Relaxed structures from a DFT study of Co at the coincidence interface of Cu(111) with Ru(0001)

They can include metastable forms and reference structures, such as a clean host or a free molecule. Learned potentials proposed many of the starting structures, and made any amorphous part.

A slab (CoCu90Ru48, net moment 1.9 μB), relaxed in r2SCAN with the first 25 atoms held:
139
Lattice="8.8487 2.1895 0 -6.3205 6.5684 0 0 0 34.05" pbc="T T F"
Ru 1.866 1.82 12.896
Ru -0.639 2.51 12.896
Ru 6.286 2.876 12.884
Ru 3.737 3.631 12.874
Ru 1.248 4.398 12.884
Ru -1.245 5.075 12.879
Ru 5.706 5.415 12.874
Ru -3.764 5.81 12.884
Ru 3.176 6.228 12.874
Ru -6.305 6.564 12.896
Ru 0.625 6.947 12.879
Ru -1.93 7.631 12.879
Cu 0.414 1.442 15.114
Cu 5.542 1.466 15.132
Cu 0.399 5.747 15.132
Cu -2.17 5.871 15.132
Cu 3.009 1.429 15.15
Cu 1.751 3.516 15.176
Cu -0.872 3.696 15.15
Cu 6.798 3.752 15.176
Cu -4.779 5.815 15.176
Cu 1.633 7.959 15.15
Cu 4.342 3.646 15.269
Cu -3.458 3.742 15.269
Cu 2.887 5.697 15.269
Ru 3.356 2.173 6.508
Ru 0.827 2.9 6.508
Ru 7.785 3.262 6.507
Ru -1.7 3.626 6.508
Ru 5.254 3.995 6.511
Ru 2.726 4.725 6.51
Ru 0.198 5.454 6.505
Ru -2.33 6.185 6.505
Ru 4.624 6.549 6.51
Ru -4.857 6.917 6.508
Ru 2.098 7.28 6.507
Ru -0.433 8.009 6.505
Ru 1.885 1.807 8.613
Ru -0.643 2.534 8.613
Ru 6.309 2.902 8.607
Ru 3.78 3.632 8.605
Ru 1.255 4.361 8.607
Ru -1.275 5.088 8.6
Ru 5.677 5.453 8.605
Ru -3.803 5.818 8.606
Ru 3.152 6.186 8.604
Ru 0.624 6.916 8.599
Ru -1.909 7.646 8.599
Ru 2.519 8.74 8.612
Ru 3.361 2.171 10.775
Ru 0.833 2.907 10.78
Ru 7.785 3.262 10.781
Ru -1.691 3.63 10.775
Ru 5.255 3.989 10.788
Ru 2.728 4.734 10.787
Ru 0.201 5.462 10.753
Ru -2.319 6.185 10.753
Ru 4.636 6.549 10.787
Ru -4.848 6.915 10.78
Ru 2.1 7.283 10.775
Ru -0.433 8.005 10.754
Cu 1.681 0.729 17.213
Cu 0.393 2.889 17.213
Cu 8.015 2.883 17.213
Cu -0.878 5.095 17.229
Cu 0.42 7.249 17.229
Cu -2.094 7.295 17.229
Cu -2.122 2.916 17.258
Cu 2.962 2.894 17.257
Cu 5.521 2.887 17.27
Cu 1.644 5.047 17.27
Cu -3.395 5.136 17.271
Cu 4.206 5.087 17.315
Cu 2.929 7.259 17.258
Cu -0.855 2.154 19.299
Cu 1.669 2.17 19.299
Cu 4.213 2.168 19.316
Cu 6.75 2.15 19.31
Cu 0.392 4.344 19.309
Cu 2.933 4.349 19.332
Cu 5.474 4.347 19.333
Cu -2.125 4.357 19.316
Cu -5.9 6.543 19.299
Cu -0.853 6.542 19.303
Cu 1.675 6.532 19.314
Cu -3.379 6.564 19.31
Cu 4.205 6.55 19.332
Cu 0.408 1.426 21.368
Cu 2.936 1.435 21.375
Cu 5.468 1.426 21.376
Cu -3.383 3.616 21.387
Cu -0.861 3.612 21.374
Cu 1.666 3.616 21.378
Cu 4.2 3.616 21.387
Cu 6.732 3.612 21.379
Cu -4.645 5.812 21.379
Cu -2.121 5.809 21.374
Cu 0.405 5.804 21.374
Cu 2.937 5.806 21.386
Cu 1.678 7.993 21.375
Cu 1.669 0.698 23.439
Cu -2.121 2.884 23.446
Cu 0.403 2.884 23.441
Cu 2.93 2.888 23.446
Cu 5.462 2.884 23.443
Cu 7.99 2.883 23.439
Cu -3.387 5.076 23.442
Cu -0.86 5.074 23.441
Cu 1.667 5.074 23.444
Cu 4.198 5.075 23.448
Cu -2.124 7.267 23.438
Cu 0.406 7.261 23.442
Cu 2.935 7.265 23.443
Cu -0.863 2.144 25.502
Cu 1.667 2.147 25.501
Cu 4.195 2.149 25.5
Cu 6.722 2.148 25.499
Cu -2.129 4.337 25.502
Co 0.401 4.337 25.516
Cu 2.933 4.338 25.505
Cu 5.459 4.336 25.503
Cu -5.918 6.526 25.498
Cu -3.391 6.529 25.497
Cu -0.864 6.529 25.5
Cu 1.667 6.529 25.502
Cu 4.196 6.528 25.5
Cu 0.402 1.414 27.541
Cu 2.932 1.415 27.543
Cu 5.457 1.418 27.544
Cu -3.392 3.604 27.546
Cu -0.865 3.602 27.549
Cu 1.67 3.603 27.549
Cu 4.197 3.604 27.548
Cu 6.721 3.602 27.547
Cu -4.654 5.795 27.541
Cu -2.128 5.795 27.539
Cu 0.401 5.8 27.548
Cu 2.931 5.796 27.542
Cu 1.667 7.986 27.543

A slab (CoCu90Ru48, net moment 1.9 μB), relaxed in r2SCAN with the first 25 atoms held:
139
Lattice="8.8487 2.1895 0 -6.3205 6.5684 0 0 0 34.05" pbc="T T F"
Ru 1.866 1.82 12.896
Ru -0.639 2.51 12.896
Ru 6.286 2.876 12.884
Ru 3.737 3.631 12.874
Ru 1.248 4.398 12.884
Ru -1.245 5.075 12.879
Ru 5.706 5.415 12.874
Ru -3.764 5.81 12.884
Ru 3.176 6.228 12.874
Ru -6.305 6.564 12.896
Ru 0.625 6.947 12.879
Ru -1.93 7.631 12.879
Cu 0.414 1.442 15.114
Cu 5.542 1.466 15.132
Cu 0.399 5.747 15.132
Cu -2.17 5.871 15.132
Cu 3.009 1.429 15.15
Cu 1.751 3.516 15.176
Cu -0.872 3.696 15.15
Cu 6.798 3.752 15.176
Cu -4.779 5.815 15.176
Cu 1.633 7.959 15.15
Cu 4.342 3.646 15.269
Cu -3.458 3.742 15.269
Cu 2.887 5.697 15.269
Ru 3.356 2.174 6.508
Ru 0.827 2.9 6.508
Ru 7.784 3.263 6.508
Ru -1.699 3.627 6.508
Ru 5.254 3.995 6.511
Ru 2.727 4.726 6.51
Ru 0.198 5.454 6.504
Ru -2.33 6.185 6.505
Ru 4.624 6.549 6.511
Ru -4.857 6.917 6.508
Ru 2.098 7.28 6.508
Ru -0.433 8.009 6.505
Ru 1.884 1.807 8.612
Ru -0.643 2.535 8.613
Ru 6.309 2.902 8.607
Ru 3.78 3.633 8.605
Ru 1.255 4.361 8.606
Ru -1.275 5.088 8.599
Ru 5.677 5.453 8.605
Ru -3.803 5.819 8.606
Ru 3.152 6.186 8.604
Ru 0.624 6.916 8.599
Ru -1.909 7.646 8.6
Ru 2.519 8.74 8.612
Ru 3.361 2.171 10.775
Ru 0.833 2.907 10.78
Ru 7.784 3.262 10.781
Ru -1.691 3.63 10.775
Ru 5.254 3.99 10.788
Ru 2.728 4.734 10.787
Ru 0.201 5.462 10.753
Ru -2.319 6.185 10.753
Ru 4.636 6.55 10.787
Ru -4.848 6.915 10.78
Ru 2.1 7.283 10.775
Ru -0.433 8.005 10.754
Cu 1.682 0.729 17.213
Cu 0.393 2.89 17.214
Cu 8.015 2.883 17.213
Cu -0.877 5.096 17.23
Cu 0.42 7.249 17.229
Cu -2.094 7.296 17.229
Cu -2.121 2.917 17.257
Cu 2.962 2.894 17.257
Cu 5.521 2.888 17.27
Cu 1.644 5.048 17.27
Cu -3.395 5.136 17.271
Cu 4.206 5.087 17.315
Cu 2.929 7.26 17.258
Cu -0.855 2.155 19.3
Cu 1.67 2.171 19.299
Cu 4.214 2.169 19.316
Cu 6.75 2.151 19.31
Cu 0.392 4.345 19.31
Cu 2.933 4.349 19.331
Cu 5.476 4.349 19.332
Cu -2.125 4.358 19.316
Cu -5.899 6.544 19.299
Cu -0.852 6.543 19.304
Cu 1.676 6.533 19.315
Cu -3.377 6.564 19.311
Cu 4.204 6.551 19.333
Cu 0.409 1.428 21.369
Cu 2.936 1.435 21.376
Cu 5.468 1.427 21.377
Cu -3.384 3.618 21.387
Cu -0.861 3.614 21.376
Cu 1.667 3.617 21.378
Cu 4.203 3.618 21.385
Cu 6.733 3.613 21.379
Cu -4.645 5.813 21.38
Cu -2.119 5.81 21.376
Cu 0.406 5.806 21.377
Cu 2.936 5.805 21.386
Cu 1.679 7.994 21.375
Cu 1.67 0.7 23.44
Cu -2.123 2.885 23.445
Cu 0.405 2.886 23.439
Cu 2.936 2.89 23.441
Cu 5.465 2.886 23.445
Cu 7.993 2.884 23.439
Cu -3.386 5.078 23.444
Cu -0.859 5.075 23.443
Cu 1.667 5.074 23.446
Cu 4.199 5.076 23.448
Cu -2.122 7.267 23.441
Cu 0.408 7.266 23.443
Cu 2.935 7.261 23.441
Cu -0.858 2.147 25.498
Cu 1.675 2.155 25.493
Cu 4.198 2.151 25.499
Cu 6.726 2.153 25.505
Cu -2.127 4.34 25.502
Cu 0.399 4.336 25.505
Cu 2.93 4.342 25.504
Cu 5.459 4.339 25.505
Cu -5.917 6.519 25.493
Cu -3.391 6.531 25.498
Cu -0.861 6.532 25.501
Cu 1.665 6.526 25.502
Cu 4.196 6.527 25.502
Co 0.403 1.419 27.509
Cu 2.942 1.415 27.545
Cu 5.468 1.42 27.543
Cu -3.395 3.606 27.546
Cu 1.661 3.605 27.55
Cu 4.184 3.606 27.546
Cu -4.64 5.795 27.546
Cu -2.122 5.8 27.542
Cu 0.402 5.794 27.543
Cu 2.93 5.803 27.546
Cu 1.673 7.99 27.549
Cu -0.877 3.612 27.552
Cu 6.71 3.612 27.552

A slab (CoCu91Ru48, net moment 2.4 μB), relaxed in r2SCAN with the first 25 atoms held:
140
Lattice="8.8487 2.1895 0 -6.3205 6.5684 0 0 0 34.05" pbc="T T F"
Ru 1.866 1.82 12.896
Ru -0.639 2.51 12.896
Ru 6.286 2.876 12.884
Ru 3.737 3.631 12.874
Ru 1.248 4.398 12.884
Ru -1.245 5.075 12.879
Ru 5.706 5.415 12.874
Ru -3.764 5.81 12.884
Ru 3.176 6.228 12.874
Ru -6.305 6.564 12.896
Ru 0.625 6.947 12.879
Ru -1.93 7.631 12.879
Cu 0.414 1.442 15.114
Cu 5.542 1.466 15.132
Cu 0.399 5.747 15.132
Cu -2.17 5.871 15.132
Cu 3.009 1.429 15.15
Cu 1.751 3.516 15.176
Cu -0.872 3.696 15.15
Cu 6.798 3.752 15.176
Cu -4.779 5.815 15.176
Cu 1.633 7.959 15.15
Cu 4.342 3.646 15.269
Cu -3.458 3.742 15.269
Cu 2.887 5.697 15.269
Co 2.523 8.748 4.617
Ru 3.359 2.171 6.51
Ru 0.829 2.901 6.502
Ru 7.748 3.302 6.476
Ru -1.701 3.626 6.509
Ru 5.26 3.998 6.512
Ru 2.725 4.727 6.512
Ru 0.205 5.453 6.506
Ru -2.329 6.19 6.508
Ru 4.626 6.549 6.505
Ru -4.801 6.931 6.472
Ru 2.084 7.229 6.474
Ru -0.434 8.009 6.5
Ru 1.887 1.812 8.62
Ru -0.642 2.539 8.62
Ru 6.305 2.903 8.614
Ru 3.781 3.633 8.609
Ru 1.255 4.359 8.599
Ru -1.274 5.088 8.602
Ru 5.676 5.455 8.598
Ru -3.8 5.817 8.613
Ru 3.154 6.183 8.611
Ru 0.622 6.915 8.605
Ru -1.906 7.647 8.594
Ru 2.52 8.741 8.606
Ru 3.362 2.17 10.774
Ru 0.833 2.907 10.787
Ru 7.784 3.263 10.772
Ru -1.692 3.63 10.774
Ru 5.255 3.991 10.787
Ru 2.727 4.734 10.786
Ru 0.202 5.461 10.751
Ru -2.318 6.187 10.751
Ru 4.636 6.55 10.794
Ru -4.847 6.916 10.771
Ru 2.1 7.283 10.766
Ru -0.432 8.005 10.76
Cu 1.681 0.729 17.213
Cu 0.393 2.889 17.214
Cu 8.015 2.883 17.213
Cu -0.878 5.095 17.23
Cu 0.42 7.249 17.229
Cu -2.094 7.296 17.229
Cu -2.122 2.916 17.258
Cu 2.962 2.894 17.258
Cu 5.521 2.888 17.27
Cu 1.644 5.047 17.27
Cu -3.395 5.136 17.271
Cu 4.206 5.087 17.315
Cu 2.929 7.26 17.257
Cu 6.75 2.15 19.31
Cu -0.855 2.154 19.299
Cu 1.67 2.17 19.299
Cu 4.213 2.168 19.316
Cu 0.392 4.344 19.309
Cu 2.933 4.35 19.332
Cu 5.475 4.348 19.333
Cu -2.125 4.358 19.316
Cu -5.899 6.544 19.299
Cu -0.852 6.542 19.304
Cu 1.676 6.532 19.315
Cu -3.378 6.564 19.31
Cu 4.205 6.55 19.333
Cu 0.409 1.427 21.369
Cu 2.935 1.434 21.376
Cu 5.468 1.427 21.375
Cu -3.384 3.617 21.387
Cu -0.861 3.612 21.375
Cu 1.666 3.616 21.379
Cu 4.201 3.617 21.387
Cu 6.733 3.611 21.379
Cu -4.645 5.812 21.38
Cu -2.121 5.809 21.375
Cu 0.406 5.804 21.375
Cu 2.937 5.806 21.387
Cu 1.679 7.993 21.375
Cu 1.669 0.698 23.44
Cu -2.123 2.884 23.444
Cu 0.404 2.884 23.44
Cu 2.932 2.886 23.444
Cu 5.463 2.884 23.444
Cu 7.992 2.884 23.441
Cu -3.386 5.076 23.444
Cu -0.86 5.074 23.439
Cu 1.668 5.075 23.443
Cu 4.198 5.075 23.448
Cu -2.123 7.266 23.439
Cu 0.406 7.264 23.439
Cu 2.935 7.265 23.445
Cu -0.862 2.147 25.5
Cu 1.666 2.148 25.5
Cu 4.195 2.148 25.499
Cu 6.724 2.147 25.499
Cu -2.126 4.337 25.5
Cu 0.402 4.337 25.498
Cu 2.93 4.337 25.502
Cu 5.459 4.336 25.502
Cu -5.917 6.527 25.5
Cu -3.39 6.528 25.499
Cu -0.862 6.527 25.497
Cu 1.667 6.527 25.5
Cu 4.196 6.527 25.502
Cu 0.402 1.415 27.542
Cu 2.93 1.415 27.541
Cu 5.459 1.415 27.54
Cu -3.389 3.604 27.543
Cu -0.862 3.604 27.542
Cu 1.666 3.605 27.542
Cu 4.195 3.604 27.543
Cu 6.723 3.604 27.543
Cu -4.654 5.794 27.542
Cu -2.125 5.794 27.54
Cu 0.402 5.794 27.54
Cu 2.931 5.794 27.543
Cu 1.667 7.983 27.542
